Relaxed structures: Sb2Te2Se on GeS

In the stack, the two sheets are strained by up to about 3% to share a cell.

The stack (Ge20S20Sb20Se10Te20), relaxed in r2SCAN+rVV10:
90
Lattice="11.3417 0 0 4.8553 13.858 0 0 0 26.9992" pbc="T T F"
Ge 5.18 2.57 6.991
Ge 10.858 2.57 6.976
Ge 7.28 5.346 7.023
Ge 12.968 5.341 6.987
Ge 3.72 8.117 7.03
Ge 9.387 8.123 7.003
Ge 5.826 10.889 6.981
Ge 11.495 10.894 7.017
Ge 7.936 13.66 6.959
Ge 13.596 13.658 7.016
S 11.734 8.522 7.249
S 8.169 11.29 7.239
S 5.416 0.206 7.276
S 11.08 0.205 7.301
S 1.852 2.976 7.293
S 7.516 2.98 7.308
S 3.96 5.75 7.308
S 9.624 5.752 7.269
S 6.061 8.52 7.29
S 13.836 11.29 7.296
S 2.588 0.193 9.291
S 4.689 2.968 9.328
S 10.372 2.97 9.304
S 12.476 5.735 9.313
S 8.918 8.52 9.344
S 5.342 11.288 9.322
S 8.258 0.202 9.351
S 6.804 5.752 9.361
S 3.227 8.515 9.361
S 11.012 11.285 9.356
Ge 2.35 2.559 9.629
Ge 8.035 2.573 9.635
Ge 4.458 5.339 9.64
Ge 10.131 5.338 9.589
Ge 6.574 8.13 9.624
Ge 12.211 8.108 9.583
Ge 8.655 10.902 9.586
Ge 14.338 10.891 9.631
Ge 5.109 13.657 9.631
Ge 10.764 13.662 9.627
Te 2.735 0.629 12.983
Te 10.017 2.002 12.974
Te 5.966 3.401 12.971
Te 1.924 4.782 12.97
Te 9.192 6.18 12.988
Te 5.142 7.544 12.982
Te 12.459 8.95 13.001
Te 8.4 10.301 13.002
Te 4.346 11.71 12.996
Te 11.652 13.081 12.988
Sb 0.314 0.175 14.703
Sb 7.61 1.565 14.689
Sb 3.551 2.95 14.687
Sb 10.837 4.328 14.69
Sb 6.778 5.709 14.7
Sb 2.739 7.088 14.697
Sb 10.012 8.475 14.718
Sb 5.972 9.859 14.708
Sb 13.276 11.252 14.708
Sb 9.224 12.648 14.704
Se 5.173 1.077 16.469
Se 1.117 2.482 16.468
Se 8.415 3.856 16.461
Se 4.357 5.248 16.475
Se 11.647 6.617 16.48
Se 7.606 8.024 16.465
Se 3.554 9.405 16.477
Se 10.84 10.799 16.482
Se 6.794 12.178 16.464
Se 14.089 13.582 16.48
Sb 2.746 0.634 18.242
Sb 10.034 2.013 18.237
Sb 5.984 3.404 18.247
Sb 1.928 4.79 18.236
Sb 9.234 6.171 18.244
Sb 5.166 7.56 18.246
Sb 12.464 8.95 18.242
Sb 8.411 10.334 18.24
Sb 4.359 11.719 18.244
Sb 11.647 13.107 18.237
Te 0.325 0.177 19.948
Te 7.614 1.565 19.948
Te 3.565 2.945 19.946
Te 10.856 4.34 19.95
Te 6.801 5.715 19.947
Te 2.758 7.106 19.947
Te 10.045 8.489 19.946
Te 5.994 9.876 19.948
Te 13.285 11.258 19.946
Te 9.231 12.649 19.946
